Mn4VFeGe2N2 (I422)

Mn4VFeGe2N2 was built from Mn2FeGeN (I4/mcm; itself a constructed crystal) by replacing 50% of the Fe by V in an ordered pattern.

How was it computed?
Structure relaxed by r2SCAN in the program VASP. Also run on that structure: LAK (VASP) and LDA (Quantum ESPRESSO). Relaxed separately: the machine-learned potential PET-OMat-S.

Computing times, on virtual CPUs of a shared AMD EPYC server
Method | k-points | One run
r2SCAN (VASP) | 8×8×8 | not given
LDA (Quantum ESPRESSO) | 8×8×8 | 6.3 min on 8 CPUs
LAK (VASP) | 8×8×8 | not given
PET-OMat-S | n/a | under 1 s on 1 CPU
PBEsol+DMFT (w2dynamics) | 8×8×8 | not given
One run is the wall time to compute the 10-atom cell from scratch, at fixed geometry with those k-points, plus any analysis of its bands, orbitals and charges, which differs between methods. DMFT's k-points and times are for primitive cells, which can have fewer atoms, and one run covers its bands and all the iterations of its loop.

r2SCAN tends to overstate a metal's moments. The formation energy's elemental references include antiferromagnetic fcc Mn. The density of states is a broadened average over interpolated bands, and can be 20% or more from the value at the Fermi level itself. The spins were started parallel, and another order may lie lower.

Where are the atoms?
data_Mn4VFeGe2N2
_symmetry_space_group_name_H-M 'I422'
_symmetry_Int_Tables_number 97
_cell_length_a 5.409
_cell_length_b 5.409
_cell_length_c 8.231
_cell_angle_alpha 90
_cell_angle_beta 90
_cell_angle_gamma 90
loop_
_atom_site_label
_atom_site_fract_x
_atom_site_fract_y
_atom_site_fract_z
N1 0 0 0.2508
Mn1 0.198 0.302 0.25
V1 0 0 0
Fe1 0 0 0.5
Ge1 0 0.5 0

What does the calculation predict?
Property | Method and value
Formation energy (eV/atom) | PET-OMat-S gives −0.350
Spin moment per atom (μB) | LAK gives 1.53, LDA gives 0.91
Volume per atom (Å³) | PET-OMat-S gives 11.13
Bulk modulus (GPa) | PET-OMat-S gives 102
Density of states within 0.4 eV of E_F (states/eV per atom) | LAK gives 0.59, LDA gives 1.01

r2SCAN in the program GPAW has no result, as it didn't converge within the allowed steps. Dynamical mean-field theory (PBEsol+DMFT in w2dynamics; U = 7.2 eV and J = 0.82 eV on Fe d; U = 6.8 eV and J = 0.76 eV on Mn d; U = 5.8 eV and J = 0.64 eV on V d; a static U of 6 eV on N p) describes the paramagnet at 600 K. Such results depend on U and J, and some true Mott insulators stay metals. The paramagnet is a bad metal, in which d electrons of Mn scatter too strongly to form quasiparticles, so it has no mass enhancement. It has unscreened d moments of up to 2.4 μB.

What is known of its stability?
At 0 K, PET-OMat-S finds no imaginary vibration in a supercell of 80 atoms.